Relaxed structures: Im-3m Na(110) on Pa-3 CuS2(110)

4 cells of Na(110) on 1 of CuS2(110), with [1-10] along [001]; the film is strained by −2.6% and −2.6% in the plane and +2.2% along its normal. The learned potential PET-MAD placed the film on the substrate, for up to three pairs of terminations. DFT then relaxed up to 6 Å on each side of the interface, with the rest of the substrate held and the rest of the film rigid, and the same atoms of each slab alone.

The interface (Cu12Na16S24), relaxed in r2SCAN+rVV10:
52
Lattice="5.7607 0 0 0 8.1468 0 0 0 35.84" pbc="T T F"
S 4.932 6.204 6.806
S 5.098 1.282 7.716
S 0.67 2.803 7.695
Cu 2.952 6.082 7.967
Cu 2.917 2.111 8.135
S 0.55 6.169 8.303
S 3.531 4.116 8.926
Cu 0.089 4.11 9.67
Cu 5.725 8.136 9.688
S 2.236 0.772 9.79
S 3.47 7.308 9.811
S 2.307 4.094 10.57
S 5.174 2.044 10.907
S 5.205 5.263 11.735
S 0.581 6.937 11.743
Cu 2.874 2.05 11.757
Cu 2.891 6.1 11.786
S 0.582 2.037 12.559
S 3.462 0 12.95
S 3.493 3.245 13.671
S 2.323 4.897 13.738
Cu 0.028 4.033 13.789
Cu 0.016 8.101 13.778
S 2.337 0.01 14.645
S 5.157 6.02 14.948
Cu 2.888 2.062 15.626
S 5.179 1.131 15.819
S 0.649 2.774 15.904
Cu 2.935 5.908 15.863
S 0.628 5.987 16.594
S 3.364 3.831 17.008
Cu 0.261 8.011 17.474
Cu 5.561 4.097 17.609
S 3.596 7.197 18.061
Na 4.039 1.783 18.54
S 1.855 8.043 19.048
Na 2.433 4.948 19.211
S 5.553 3.956 19.925
Na 5.394 6.61 19.995
Na 1.214 1.893 20.591
Na 0.066 4.439 22.647
Na 2.913 6.655 23.077
Na 3.105 2.483 23.381
Na 0.072 0.349 23.46
Na 3.005 0.423 26.243
Na 0.125 2.46 26.243
Na 3.005 4.497 26.243
Na 0.125 6.534 26.243
Na 0.132 0.424 29.193
Na 3.012 2.461 29.193
Na 0.132 4.498 29.193
Na 3.012 6.534 29.193

The strained slab of Im-3m Na(110) alone (Na16), relaxed in r2SCAN+rVV10:
16
Lattice="5.7607 0 0 0 8.1468 0 0 0 22.4" pbc="T T F"
Na 3.022 0.445 6.652
Na 0.142 2.481 6.652
Na 3.022 4.518 6.652
Na 0.142 6.555 6.652
Na 0.136 0.444 9.692
Na 3.017 2.48 9.692
Na 0.136 4.517 9.692
Na 3.017 6.554 9.692
Na 3.018 0.441 12.693
Na 0.138 2.478 12.693
Na 3.018 4.514 12.693
Na 0.138 6.551 12.693
Na 0.144 0.442 15.642
Na 3.025 2.478 15.642
Na 0.144 4.515 15.642
Na 3.025 6.552 15.642
